Relaxed structures from a DFT study of Al(CH3)3 adsorbed on Mo(110) precovered with 10.7 F per nm²

They can include metastable forms and reference structures, such as a clean host or a free molecule. Learned potentials proposed many of the starting structures, and made any amorphous part.

A slab (AlC3F12H9Mo64), relaxed in rev-vdW-DF2 with the first 32 atoms held:
89
Lattice="10.9074 0 0 -3.6358 10.2836 0 0 0 25" pbc="T T F"
Mo 0 0 6
Mo 2.727 0 6
Mo 5.454 0 6
Mo 8.181 0 6
Mo -0.909 2.571 6
Mo 1.818 2.571 6
Mo 4.545 2.571 6
Mo 7.272 2.571 6
Mo -1.818 5.142 6
Mo 0.909 5.142 6
Mo 3.636 5.142 6
Mo 6.363 5.142 6
Mo -2.727 7.713 6
Mo 0 7.713 6
Mo 2.727 7.713 6
Mo 5.454 7.713 6
Mo 0.909 1.285 8.226
Mo 3.636 1.285 8.226
Mo 6.363 1.285 8.226
Mo 9.089 1.285 8.226
Mo 0 3.856 8.226
Mo 2.727 3.856 8.226
Mo 5.454 3.856 8.226
Mo 8.181 3.856 8.226
Mo -0.909 6.427 8.226
Mo 1.818 6.427 8.226
Mo 4.545 6.427 8.226
Mo 7.272 6.427 8.226
Mo -1.818 8.998 8.226
Mo 0.909 8.998 8.226
Mo 3.636 8.998 8.226
Mo 6.363 8.998 8.226
Mo 8.198 0.005 10.448
Mo -1.792 5.133 10.424
Mo 3.643 5.136 10.413
Mo 6.379 5.147 10.447
Mo -3.611 10.272 10.421
Mo 1.823 10.28 10.413
Mo 2.744 0.001 10.49
Mo -0.909 2.584 10.465
Mo 1.825 2.569 10.491
Mo 4.561 2.559 10.502
Mo 7.276 2.56 10.497
Mo 0.93 5.144 10.488
Mo -2.73 7.726 10.467
Mo 0.004 7.711 10.494
Mo 2.742 7.7 10.504
Mo 5.454 7.703 10.492
Mo 9.238 1.121 12.622
Mo 0.869 1.344 12.623
Mo 5.373 3.869 12.582
Mo 7.413 6.266 12.614
Mo -0.959 6.478 12.63
Mo 3.552 8.994 12.572
Mo 3.858 1.125 12.666
Mo 6.458 1.182 12.693
Mo -0.05 3.777 12.69
Mo 2.733 3.882 12.666
Mo 8.202 3.91 12.672
Mo 2.039 6.261 12.671
Mo 4.64 6.322 12.701
Mo -1.88 8.916 12.694
Mo 0.923 9.03 12.666
Mo 6.388 9.05 12.67
F 2.189 0.483 14.039
F 6.691 3.082 14.021
F 0.367 5.624 14.044
F 4.866 8.243 14.018
F 3.97 2.923 14.089
F 1.31 3.002 14.114
F -0.499 8.149 14.105
F 2.159 8.104 14.11
F 7.924 0.926 14.252
F 9.454 3.508 14.272
F 7.637 8.749 14.296
F 6.16 6.166 14.38
H -2.075 6.802 15.853
H 8.732 5.026 16.035
H 4.258 4.62 16.282
H 5.714 3.595 16.388
C 8.351 5.985 16.42
Al 6.377 6.131 16.418
H 6.121 8.725 16.547
C 5.257 4.531 16.745
H 4.521 7.948 16.696
C 5.585 7.86 16.968
H 8.729 6.077 17.453
H 5.082 4.413 17.828
H 5.642 7.946 18.067

A slab (AlC3F12H9Mo64), relaxed in rev-vdW-DF2 with the first 32 atoms held:
89
Lattice="10.9074 0 0 -3.6358 10.2836 0 0 0 25" pbc="T T F"
Mo 0 0 6
Mo 2.727 0 6
Mo 5.454 0 6
Mo 8.181 0 6
Mo -0.909 2.571 6
Mo 1.818 2.571 6
Mo 4.545 2.571 6
Mo 7.272 2.571 6
Mo -1.818 5.142 6
Mo 0.909 5.142 6
Mo 3.636 5.142 6
Mo 6.363 5.142 6
Mo -2.727 7.713 6
Mo 0 7.713 6
Mo 2.727 7.713 6
Mo 5.454 7.713 6
Mo 0.909 1.285 8.226
Mo 3.636 1.285 8.226
Mo 6.363 1.285 8.226
Mo 9.089 1.285 8.226
Mo 0 3.856 8.226
Mo 2.727 3.856 8.226
Mo 5.454 3.856 8.226
Mo 8.181 3.856 8.226
Mo -0.909 6.427 8.226
Mo 1.818 6.427 8.226
Mo 4.545 6.427 8.226
Mo 7.272 6.427 8.226
Mo -1.818 8.998 8.226
Mo 0.909 8.998 8.226
Mo 3.636 8.998 8.226
Mo 6.363 8.998 8.226
Mo 5.456 0.004 10.43
Mo 1.817 2.578 10.429
Mo 4.554 2.57 10.447
Mo 7.244 2.589 10.415
Mo 9.988 2.588 10.421
Mo 0.018 7.716 10.419
Mo 2.726 7.712 10.437
Mo 5.462 7.716 10.429
Mo -1.807 5.133 10.538
Mo 0.92 5.126 10.536
Mo 3.652 5.129 10.535
Mo 6.376 5.139 10.543
Mo -2.713 7.729 10.451
Mo -3.611 10.267 10.493
Mo -0.899 10.27 10.457
Mo 4.557 10.271 10.46
Mo 9.014 1.365 12.468
Mo 3.616 1.207 12.563
Mo 0.85 1.333 12.577
Mo -0.916 6.531 12.646
Mo 4.529 6.468 12.635
Mo 7.195 6.507 12.636
Mo 3.679 9.02 12.558
Mo 6.307 1.232 12.68
Mo 2.773 3.681 12.744
Mo 5.463 3.675 12.746
Mo 1.812 6.496 12.651
Mo -1.672 8.89 12.669
Mo 6.399 8.924 12.729
Mo 1.015 8.952 12.717
Mo 0.062 3.689 12.774
Mo 8.208 3.682 12.751
F 10.256 0.575 13.996
F 2.083 0.533 14.053
F 0.379 5.83 14.112
F 8.582 5.937 14.092
F 3.143 6.237 14.23
F 5.854 6.208 14.221
F 9.621 3.58 14.344
F 4.153 3.817 14.336
F 6.868 3.836 14.312
F -3.033 8.592 14.261
F 4.893 8.859 14.27
F 1.484 3.549 14.359
H 7.833 1.291 14.659
Al 4.927 0.392 14.889
H 1.832 7.718 15.038
C 6.857 1.051 15.114
C 1.154 8.577 15.111
H 0.153 8.22 15.39
H 7.114 0.175 15.74
H 6.629 1.922 15.749
H 1.545 9.033 16.055
H 3.622 2.206 16.195
C 3.878 1.151 16.366
H 2.943 0.593 16.522
H 4.469 1.097 17.296

A slab (AlC3F12H9Mo64), relaxed in rev-vdW-DF2 with the first 32 atoms held:
89
Lattice="10.9074 0 0 -3.6358 10.2836 0 0 0 25" pbc="T T F"
Mo 0 0 6
Mo 2.727 0 6
Mo 5.454 0 6
Mo 8.181 0 6
Mo -0.909 2.571 6
Mo 1.818 2.571 6
Mo 4.545 2.571 6
Mo 7.272 2.571 6
Mo -1.818 5.142 6
Mo 0.909 5.142 6
Mo 3.636 5.142 6
Mo 6.363 5.142 6
Mo -2.727 7.713 6
Mo 0 7.713 6
Mo 2.727 7.713 6
Mo 5.454 7.713 6
Mo 0.909 1.285 8.226
Mo 3.636 1.285 8.226
Mo 6.363 1.285 8.226
Mo 9.089 1.285 8.226
Mo 0 3.856 8.226
Mo 2.727 3.856 8.226
Mo 5.454 3.856 8.226
Mo 8.181 3.856 8.226
Mo -0.909 6.427 8.226
Mo 1.818 6.427 8.226
Mo 4.545 6.427 8.226
Mo 7.272 6.427 8.226
Mo -1.818 8.998 8.226
Mo 0.909 8.998 8.226
Mo 3.636 8.998 8.226
Mo 6.363 8.998 8.226
Mo -0.908 2.573 10.443
Mo 7.266 2.584 10.409
Mo -2.722 7.725 10.421
Mo -0.009 7.72 10.439
Mo 5.442 7.731 10.437
Mo 1.833 2.588 10.458
Mo 4.578 2.577 10.476
Mo -1.791 5.125 10.498
Mo 0.937 5.116 10.489
Mo 3.656 5.134 10.508
Mo 6.382 5.145 10.483
Mo 2.719 7.724 10.457
Mo -3.608 10.269 10.509
Mo -0.889 10.265 10.492
Mo 1.834 10.262 10.458
Mo 4.562 10.271 10.496
Mo 9.06 1.348 12.5
Mo 3.671 1.216 12.582
Mo 0.942 1.345 12.581
Mo 8.251 3.779 12.623
Mo -0.952 6.444 12.572
Mo 1.789 6.371 12.562
Mo 4.519 6.396 12.579
Mo 7.204 6.468 12.578
Mo 6.407 1.284 12.683
Mo 5.546 3.661 12.706
Mo -1.803 8.861 12.734
Mo 3.64 8.939 12.685
Mo 6.398 8.854 12.745
Mo 0.161 3.75 12.787
Mo 2.818 3.696 12.833
Mo 1.037 8.934 12.77
F 10.348 0.647 13.993
F 5.824 5.583 14.037
F 8.476 5.652 14.031
F 2.166 0.522 14.056
F 0.325 5.721 14.08
F 3.104 5.693 14.073
F 9.564 3.323 14.245
F -0.465 8.402 14.27
F 7.78 8.596 14.337
F 5.041 8.968 14.322
F 1.493 3.443 14.423
F 4.287 3.44 14.377
H 7.88 1.688 14.73
H 3.212 8.028 14.819
C 2.199 8.47 14.828
Al 5.159 0.351 14.88
H 1.515 7.653 15.094
C 6.927 1.348 15.157
H 6.543 2.21 15.727
H 2.26 9.039 15.793
H 7.256 0.564 15.868
H 3.553 1.58 16.436
C 4.047 0.597 16.47
H -0.372 10.112 16.529
H 4.652 0.555 17.39

A slab (AlC3F12H9Mo64), relaxed in rev-vdW-DF2 with the first 32 atoms held:
89
Lattice="10.9074 0 0 -3.6358 10.2836 0 0 0 25" pbc="T T F"
Mo 0 0 6
Mo 2.727 0 6
Mo 5.454 0 6
Mo 8.181 0 6
Mo -0.909 2.571 6
Mo 1.818 2.571 6
Mo 4.545 2.571 6
Mo 7.272 2.571 6
Mo -1.818 5.142 6
Mo 0.909 5.142 6
Mo 3.636 5.142 6
Mo 6.363 5.142 6
Mo -2.727 7.713 6
Mo 0 7.713 6
Mo 2.727 7.713 6
Mo 5.454 7.713 6
Mo 0.909 1.285 8.226
Mo 3.636 1.285 8.226
Mo 6.363 1.285 8.226
Mo 9.089 1.285 8.226
Mo 0 3.856 8.226
Mo 2.727 3.856 8.226
Mo 5.454 3.856 8.226
Mo 8.181 3.856 8.226
Mo -0.909 6.427 8.226
Mo 1.818 6.427 8.226
Mo 4.545 6.427 8.226
Mo 7.272 6.427 8.226
Mo -1.818 8.998 8.226
Mo 0.909 8.998 8.226
Mo 3.636 8.998 8.226
Mo 6.363 8.998 8.226
Mo 2.727 0.001 10.438
Mo 1.821 2.553 10.419
Mo 7.264 2.569 10.429
Mo 6.343 5.146 10.421
Mo -0.001 7.704 10.429
Mo 5.428 7.733 10.415
Mo 4.548 10.275 10.448
Mo 7.269 10.28 10.43
Mo -0.892 2.565 10.456
Mo 4.564 2.566 10.536
Mo -1.794 5.124 10.492
Mo 0.899 5.124 10.451
Mo 3.648 5.134 10.538
Mo -2.711 7.705 10.46
Mo 2.734 7.701 10.543
Mo 1.835 10.273 10.535
Mo 7.172 6.471 12.467
Mo 9.156 1.331 12.563
Mo 2.627 3.829 12.646
Mo 8.116 3.897 12.576
Mo 1.718 6.473 12.635
Mo -1.823 8.95 12.558
Mo 0.865 9 12.634
Mo 0.987 1.201 12.717
Mo 3.569 1.268 12.652
Mo 6.542 1.3 12.744
Mo 0.15 3.755 12.669
Mo -0.827 6.416 12.728
Mo 3.81 9.049 12.747
Mo 6.394 9.068 12.679
Mo 5.632 3.853 12.774
Mo 4.718 6.459 12.751
F 8.331 5.565 13.996
F 3.718 2.841 14.112
F 9.281 3.001 14.052
F 2.717 5.355 14.092
F 4.252 0.097 14.232
F 1.554 7.837 14.219
F -0.022 5.138 14.261
F 5.285 5.161 14.344
F 4.129 7.671 14.313
F -1.263 7.858 14.269
F 3.237 10.236 14.336
F 6.238 2.56 14.358
H 6.817 7.618 14.647
Al 10.362 0.367 14.891
H 2.423 0.838 15.037
C 1.388 1.194 15.11
C 6.749 8.613 15.118
H 1.395 2.257 15.389
H 7.67 8.639 15.73
H 5.859 8.546 15.764
H 1.088 0.674 16.054
H 8.217 0.99 16.196
C 9.296 1.111 16.363
H 9.501 2.181 16.509
H 9.55 0.583 17.299

A slab (AlC3F12H9Mo64), relaxed in rev-vdW-DF2 with the first 32 atoms held:
89
Lattice="10.9074 0 0 -3.6358 10.2836 0 0 0 25" pbc="T T F"
Mo 0 0 6
Mo 2.727 0 6
Mo 5.454 0 6
Mo 8.181 0 6
Mo -0.909 2.571 6
Mo 1.818 2.571 6
Mo 4.545 2.571 6
Mo 7.272 2.571 6
Mo -1.818 5.142 6
Mo 0.909 5.142 6
Mo 3.636 5.142 6
Mo 6.363 5.142 6
Mo -2.727 7.713 6
Mo 0 7.713 6
Mo 2.727 7.713 6
Mo 5.454 7.713 6
Mo 0.909 1.285 8.226
Mo 3.636 1.285 8.226
Mo 6.363 1.285 8.226
Mo 9.089 1.285 8.226
Mo 0 3.856 8.226
Mo 2.727 3.856 8.226
Mo 5.454 3.856 8.226
Mo 8.181 3.856 8.226
Mo -0.909 6.427 8.226
Mo 1.818 6.427 8.226
Mo 4.545 6.427 8.226
Mo 7.272 6.427 8.226
Mo -1.818 8.998 8.226
Mo 0.909 8.998 8.226
Mo 3.636 8.998 8.226
Mo 6.363 8.998 8.226
Mo 4.545 2.562 10.432
Mo -1.812 5.13 10.417
Mo 3.623 5.142 10.42
Mo 2.732 7.701 10.415
Mo -3.628 10.273 10.421
Mo 1.81 10.265 10.433
Mo -0.892 2.561 10.488
Mo 1.839 2.565 10.511
Mo 7.282 2.562 10.486
Mo 0.905 5.133 10.486
Mo 6.364 5.128 10.484
Mo 0.006 7.71 10.489
Mo 5.464 7.701 10.497
Mo 8.186 7.675 10.464
Mo -0.904 10.27 10.546
Mo 4.569 10.266 10.475
Mo 6.365 1.346 12.596
Mo 2.802 3.793 12.648
Mo 8.245 3.848 12.62
Mo 5.406 3.93 12.583
Mo 0.008 3.975 12.638
Mo 1.972 6.411 12.624
Mo 4.508 6.448 12.617
Mo 6.447 8.939 12.647
Mo -1.863 9.039 12.623
Mo 3.567 9.071 12.623
Mo 9.305 1.112 12.681
Mo 0.86 1.222 12.675
Mo 7.479 6.304 12.683
Mo -0.928 6.38 12.682
Mo 1.102 8.995 12.684
Mo 3.88 1.316 12.761
F 1.144 2.909 14.047
F 6.669 3.009 14.024
F -0.639 8.032 14.032
F 7.598 0.447 14.076
F 9.286 2.754 14.117
F 5.739 5.547 14.08
F 4.784 8.127 14.055
F 1.756 0.186 14.221
F 7.352 7.812 14.226
F 3.642 2.729 14.316
F 0.771 10.25 14.332
F -0.456 5.243 14.527
H 1.404 7.138 14.629
H 2.24 5.43 14.675
C 1.95 6.36 15.223
H 2.836 6.82 15.678
Al 0.343 5.622 16.26
H 1.439 3.282 16.62
H -0.651 7.998 16.675
H -1.906 6.753 16.792
H -0.301 3.238 16.963
C -0.852 6.976 17.032
C 0.61 3.853 17.065
H 0.813 3.942 18.145
H -0.774 6.987 18.131

A slab (AlC3F12H9Mo64), relaxed in rev-vdW-DF2 with the first 32 atoms held:
89
Lattice="10.9074 0 0 -3.6358 10.2836 0 0 0 25" pbc="T T F"
Mo 0 0 6
Mo 2.727 0 6
Mo 5.454 0 6
Mo 8.181 0 6
Mo -0.909 2.571 6
Mo 1.818 2.571 6
Mo 4.545 2.571 6
Mo 7.272 2.571 6
Mo -1.818 5.142 6
Mo 0.909 5.142 6
Mo 3.636 5.142 6
Mo 6.363 5.142 6
Mo -2.727 7.713 6
Mo 0 7.713 6
Mo 2.727 7.713 6
Mo 5.454 7.713 6
Mo 0.909 1.285 8.226
Mo 3.636 1.285 8.226
Mo 6.363 1.285 8.226
Mo 9.089 1.285 8.226
Mo 0 3.856 8.226
Mo 2.727 3.856 8.226
Mo 5.454 3.856 8.226
Mo 8.181 3.856 8.226
Mo -0.909 6.427 8.226
Mo 1.818 6.427 8.226
Mo 4.545 6.427 8.226
Mo 7.272 6.427 8.226
Mo -1.818 8.998 8.226
Mo 0.909 8.998 8.226
Mo 3.636 8.998 8.226
Mo 6.363 8.998 8.226
Mo 0.017 0.006 10.426
Mo 8.183 0.01 10.421
Mo 0.926 5.142 10.418
Mo 6.383 5.133 10.429
Mo 1.824 10.279 10.413
Mo 2.738 0.018 10.463
Mo -0.897 2.565 10.493
Mo 1.827 2.566 10.548
Mo 4.555 2.563 10.493
Mo 7.283 2.578 10.49
Mo -1.797 5.144 10.472
Mo 3.667 5.143 10.457
Mo -2.712 7.709 10.49
Mo 0.022 7.699 10.478
Mo 2.74 7.713 10.497
Mo 5.465 7.716 10.479
Mo 6.415 1.167 12.619
Mo 9.202 1.192 12.599
Mo 0.008 3.903 12.637
Mo 2.711 3.892 12.637
Mo 1.874 6.347 12.645
Mo 7.307 6.364 12.608
Mo -1.9 8.966 12.599
Mo 0.847 9.017 12.64
Mo 3.573 9.013 12.604
Mo 6.305 9.026 12.585
Mo 3.796 1.103 12.7
Mo 8.084 3.806 12.666
Mo 5.476 3.875 12.7
Mo 4.71 6.238 12.68
Mo -0.683 6.295 12.676
Mo 0.914 1.101 12.758
F 4.86 8.084 14.019
F 4.013 3.027 14.072
F 1.287 3.111 14.085
F 9.49 3.21 14.091
F 8.677 5.754 14.108
F -0.614 8.137 14.074
F 7.545 8.142 14.051
F 2.123 8.166 14.076
F 3.212 5.802 14.221
F 2.402 0.81 14.271
F 6.751 3.626 14.327
H 7.681 1.39 14.386
F 10.324 0.835 14.552
H 3.54 10.015 15.116
C 7.443 0.78 15.309
H 6.629 1.299 15.836
Al 9.305 0.825 16.221
H 5.891 8.511 16.358
H 9.158 3.376 16.72
H -0.094 2.774 16.942
C 6.187 9.371 16.979
C 9.749 2.526 17.094
H 7.279 9.313 17.122
H 5.728 9.226 17.971
H 9.588 2.465 18.183

A slab (F12Mo64), relaxed in rev-vdW-DF2 with the first 32 atoms held:
76
Lattice="10.9074 0 0 -3.6358 10.2836 0 0 0 25" pbc="T T F"
Mo 0 0 6
Mo 2.727 0 6
Mo 5.454 0 6
Mo 8.181 0 6
Mo -0.909 2.571 6
Mo 1.818 2.571 6
Mo 4.545 2.571 6
Mo 7.272 2.571 6
Mo -1.818 5.142 6
Mo 0.909 5.142 6
Mo 3.636 5.142 6
Mo 6.363 5.142 6
Mo -2.727 7.713 6
Mo 0 7.713 6
Mo 2.727 7.713 6
Mo 5.454 7.713 6
Mo 0.909 1.285 8.226
Mo 3.636 1.285 8.226
Mo 6.363 1.285 8.226
Mo 9.089 1.285 8.226
Mo 0 3.856 8.226
Mo 2.727 3.856 8.226
Mo 5.454 3.856 8.226
Mo 8.181 3.856 8.226
Mo -0.909 6.427 8.226
Mo 1.818 6.427 8.226
Mo 4.545 6.427 8.226
Mo 7.272 6.427 8.226
Mo -1.818 8.998 8.226
Mo 0.909 8.998 8.226
Mo 3.636 8.998 8.226
Mo 6.363 8.998 8.226
Mo 5.464 0.001 10.422
Mo 1.819 2.587 10.434
Mo 4.54 2.587 10.44
Mo 7.25 2.584 10.413
Mo 9.984 2.579 10.427
Mo -2.706 7.729 10.445
Mo 0.017 7.721 10.413
Mo 2.744 7.718 10.421
Mo 5.467 7.717 10.436
Mo 2.724 0.014 10.464
Mo -1.795 5.124 10.54
Mo 6.382 5.129 10.542
Mo -3.609 10.265 10.506
Mo 4.574 10.253 10.457
Mo 0.918 5.13 10.561
Mo 3.65 5.137 10.563
Mo 6.309 1.235 12.519
Mo 8.997 1.326 12.506
Mo 1.01 8.954 12.532
Mo 3.626 1.224 12.57
Mo 0.851 1.335 12.6
Mo 4.512 6.471 12.607
Mo 7.232 6.472 12.615
Mo 3.668 9.038 12.603
Mo -0.927 6.554 12.688
Mo 1.814 6.572 12.707
Mo -1.685 8.875 12.71
Mo 6.407 8.874 12.747
Mo 8.203 3.614 12.799
Mo 0.063 3.673 12.768
Mo 2.757 3.684 12.754
Mo 5.455 3.659 12.807
F 10.257 0.565 14.006
F 2.164 0.535 14.061
F 5.842 5.795 14.071
F 8.565 5.905 14.108
F 0.398 6.043 14.191
F 3.16 6.189 14.219
F -1.262 3.605 14.348
F -3.031 8.622 14.294
F 4.919 8.738 14.27
F 6.87 3.48 14.375
F 1.458 3.696 14.354
F 4.113 3.684 14.368
